Relaxed structures: P42/nmc ZrO2(001) on Pna21 MgSiN2(010)

2 cells of ZrO2(001) on 1 of MgSiN2(010), with [1-10] along [001]; the film is strained by +3.5% and −2.2% in the plane and +0.2% along its normal. The learned potential PET-MAD placed the film on the substrate, for up to three pairs of terminations. DFT then relaxed up to 6 Å on each side of the interface, with the rest of the substrate held and the rest of the film rigid, and the same atoms of each slab alone.

The interface (12 Mg, 24 N, 28 O, 12 Si and 14 Zr atoms), relaxed in r2SCAN+rVV10:
90
Lattice="4.9739 0 0 0 5.2609 0 0 0 50.4" pbc="T T F"
N 2.893 2.103 6.911
Mg 4.916 2.171 7.068
N 0.722 0.272 7.307
Si 2.347 0.647 7.404
N 3.202 4.99 8.535
Mg 2.475 3.116 8.645
Si 4.932 4.886 8.707
N 0.377 3.203 8.888
N 0.383 0.575 10.127
Si 4.906 2.266 10.305
Mg 2.491 0.452 10.37
N 3.179 2.385 10.499
N 0.697 2.888 11.732
Si 2.422 3 11.927
Mg 4.971 4.82 11.91
N 2.87 4.688 12.12
N 2.87 2.057 13.34
Si 2.422 0.37 13.533
Mg 4.971 2.189 13.55
N 0.694 0.257 13.725
N 3.18 5.004 14.958
Mg 2.485 3.072 15.133
Si 4.909 4.891 15.15
N 0.383 3.204 15.343
N 0.383 0.573 16.563
Mg 2.485 0.441 16.772
Si 4.909 2.261 16.755
N 3.18 2.373 16.948
N 0.694 2.888 18.18
Si 2.422 3 18.373
Mg 4.971 4.82 18.356
N 2.87 4.688 18.565
N 2.87 2.057 19.785
Si 2.424 0.369 19.98
Mg 4.973 2.194 20.004
N 0.694 0.256 20.168
N 3.179 5.003 21.408
Mg 2.479 3.071 21.564
Si 4.908 4.901 21.592
N 0.388 3.219 21.82
N 0.392 0.594 22.989
Si 4.898 2.263 23.222
Mg 2.475 0.417 23.253
N 3.161 2.344 23.35
N 0.665 2.9 24.692
Mg 4.929 4.842 24.711
Si 2.419 2.995 24.756
N 2.903 4.614 25.033
O 2.972 2.076 26.022
O 0.546 0.565 26.213
Zr 4.951 2.345 26.925
Zr 2.41 0.073 26.956
O 1.323 3.71 27.678
O 3.68 1.25 28.17
O 3.751 3.945 28.293
O 1.182 1.271 28.538
Zr 2.422 2.75 29.35
Zr 4.747 0.104 29.612
O 1.071 3.866 30.43
O 3.427 1.383 30.61
O 3.572 4.021 31.01
O 0.889 1.169 31.145
Zr 4.755 2.628 32.094
Zr 2.268 5.258 32.094
O 3.517 1.308 33.116
O 1.03 3.938 33.116
O 1.031 1.307 33.678
O 3.518 3.938 33.678
Zr 2.267 2.627 34.701
Zr 4.754 5.258 34.701
O 3.515 1.315 35.724
O 1.028 3.945 35.724
O 1.027 1.314 36.284
O 3.514 3.945 36.284
Zr 4.755 2.628 37.307
Zr 2.268 5.258 37.307
O 3.524 1.3 38.299
O 1.037 3.931 38.299
O 1.035 1.306 38.939
O 3.522 3.937 38.939
Zr 4.747 0.005 39.928
Zr 2.26 2.635 39.928
O 3.522 1.333 40.883
O 1.035 3.964 40.883
O 1.037 1.339 41.647
O 3.524 3.969 41.647
Zr 2.276 0.02 42.567
Zr 4.763 2.65 42.567
O 3.522 1.332 43.501
O 1.035 3.963 43.501

The strained slab of P42/nmc ZrO2(001) alone (28 O and 14 Zr atoms), relaxed in r2SCAN+rVV10:
42
Lattice="4.9739 0 0 0 5.2609 0 0 0 30.72" pbc="T T F"
O 1.444 0.791 6.543
O 3.931 3.422 6.544
Zr 0.252 2.083 7.45
Zr 2.738 4.713 7.451
O 3.831 0.924 8.346
O 1.344 3.554 8.346
O 1.22 1.135 9.234
O 3.707 3.767 9.234
Zr 4.761 0.008 10.177
Zr 2.274 2.638 10.177
O 3.551 1.321 11.148
O 1.064 3.952 11.148
O 1.051 1.334 11.792
O 3.538 3.964 11.792
Zr 4.753 2.625 12.786
Zr 2.267 5.256 12.786
O 3.516 1.305 13.809
O 1.029 3.936 13.809
O 1.03 1.305 14.37
O 3.517 3.935 14.37
Zr 2.266 2.625 15.393
Zr 4.753 5.255 15.393
O 3.514 1.313 16.416
O 1.027 3.943 16.416
O 1.026 1.312 16.976
O 3.513 3.942 16.976
Zr 4.753 2.625 17.999
Zr 2.267 5.256 17.999
O 3.523 1.298 18.991
O 1.036 3.928 18.991
O 1.034 1.304 19.631
O 3.521 3.934 19.631
Zr 4.746 0.003 20.62
Zr 2.259 2.633 20.62
O 3.521 1.331 21.576
O 1.034 3.961 21.576
O 1.036 1.336 22.339
O 3.523 3.967 22.339
Zr 2.275 0.018 23.259
Zr 4.762 2.648 23.259
O 3.521 1.33 24.193
O 1.034 3.96 24.193

The interface (12 Mg, 24 N, 28 O, 12 Si and 14 Zr atoms), relaxed in r2SCAN+rVV10:
90
Lattice="4.9739 0 0 0 5.2609 0 0 0 50.4" pbc="T T F"
N 0.668 2.891 6.865
Mg 4.923 4.757 7.02
Si 2.206 3.144 7.344
N 2.91 4.677 7.286
N 2.884 2.048 8.468
Mg 4.939 2.175 8.637
Si 2.416 0.367 8.653
N 0.69 0.256 8.839
N 3.176 5.019 10.092
Mg 2.484 3.079 10.291
Si 4.907 4.893 10.272
N 0.373 3.203 10.466
N 0.381 0.576 11.685
Mg 2.485 0.441 11.899
Si 4.909 2.261 11.883
N 3.18 2.373 12.075
N 0.694 2.888 13.307
Si 2.422 3 13.5
Mg 4.971 4.82 13.483
N 2.87 4.688 13.692
N 2.87 2.057 14.912
Si 2.422 0.37 15.105
Mg 4.971 2.189 15.122
N 0.694 0.257 15.298
N 3.18 5.004 16.53
Mg 2.485 3.072 16.706
Si 4.909 4.891 16.723
N 0.383 3.204 16.915
N 0.383 0.573 18.135
Mg 2.485 0.441 18.345
Si 4.909 2.261 18.328
N 3.18 2.373 18.52
N 0.694 2.888 19.753
Si 2.423 3 19.947
Mg 4.971 4.82 19.933
N 2.865 4.689 20.126
N 2.868 2.059 21.363
Si 2.424 0.366 21.54
Mg 0 2.186 21.564
N 0.697 0.254 21.758
N 3.19 4.98 22.941
Mg 2.488 3.066 23.199
Si 4.904 4.88 23.183
N 0.394 3.204 23.363
N 0.393 0.557 24.589
Mg 2.449 0.482 24.675
Si 4.847 2.238 24.691
N 3.171 2.322 25.005
O 0.604 2.526 26.149
O 3.25 4.801 26.123
Zr 2.47 3.114 26.943
Zr 4.815 0.475 26.956
O 1.189 4.56 27.857
O 3.62 1.741 27.989
O 1.182 1.82 28.519
O 3.665 4.335 28.542
Zr 2.332 0.397 29.497
Zr 4.831 2.983 29.58
O 1.151 4.305 30.525
O 3.622 1.645 30.57
O 1.13 1.658 31.114
O 3.643 4.257 31.139
Zr 4.862 0.336 32.142
Zr 2.375 2.967 32.142
O 3.625 1.656 33.165
O 1.138 4.287 33.165
O 1.139 1.657 33.726
O 3.626 4.287 33.726
Zr 2.375 0.337 34.749
Zr 4.862 2.967 34.749
O 3.623 1.649 35.772
O 1.136 4.279 35.772
O 1.135 1.65 36.332
O 3.622 4.28 36.332
Zr 4.862 0.336 37.355
Zr 2.375 2.967 37.355
O 3.632 1.664 38.347
O 1.145 4.294 38.347
O 1.143 1.658 38.987
O 3.63 4.288 38.987
Zr 2.368 0.328 39.977
Zr 4.855 2.959 39.977
O 3.63 1.631 40.932
O 1.143 4.261 40.932
O 1.145 1.625 41.695
O 3.632 4.255 41.695
Zr 4.871 0.314 42.615
Zr 2.384 2.944 42.615
O 3.63 1.632 43.55
O 1.143 4.262 43.55
